Relaxed point defects in TaNbC2 (P63/mmc)

Each is one defect in a periodic cell, named by the atoms that it adds and removes. Nearby atoms may have rearranged, and its site needn't be the most stable one. Unless it was free, the lattice is the bulk crystal's, which may come from another functional.

One interstitial H atom (C12HNb6Ta6), relaxed in r2SCAN with the lattice free:
25
Lattice="-4.7064 -2.7173 0 4.7064 -2.7173 0 0 0 10.5514" pbc="T T T"
C 0 -3.611 1.229
C -1.58 -0.913 1.229
C 1.58 -0.913 1.229
Nb -3.125 -1.805 2.627
Nb 0 -1.828 2.627
Nb 3.124 -1.805 2.627
H 0 -0.001 2.627
C 0 -3.611 4.026
C -1.58 -0.913 4.026
C 1.58 -0.913 4.026
Ta -1.569 -2.718 5.294
Ta 1.569 -2.718 5.294
Ta 0 -0.001 5.325
C -3.137 -1.812 6.538
C 0 -1.814 6.538
C 3.136 -1.812 6.538
Nb 0 -3.621 7.903
Nb -1.571 -0.908 7.903
Nb 1.571 -0.908 7.903
C -3.137 -1.812 9.267
C 0 -1.814 9.267
C 3.136 -1.812 9.267
Ta -1.569 -2.718 10.512
Ta 1.569 -2.718 10.512
Ta 0 -0.001 10.481
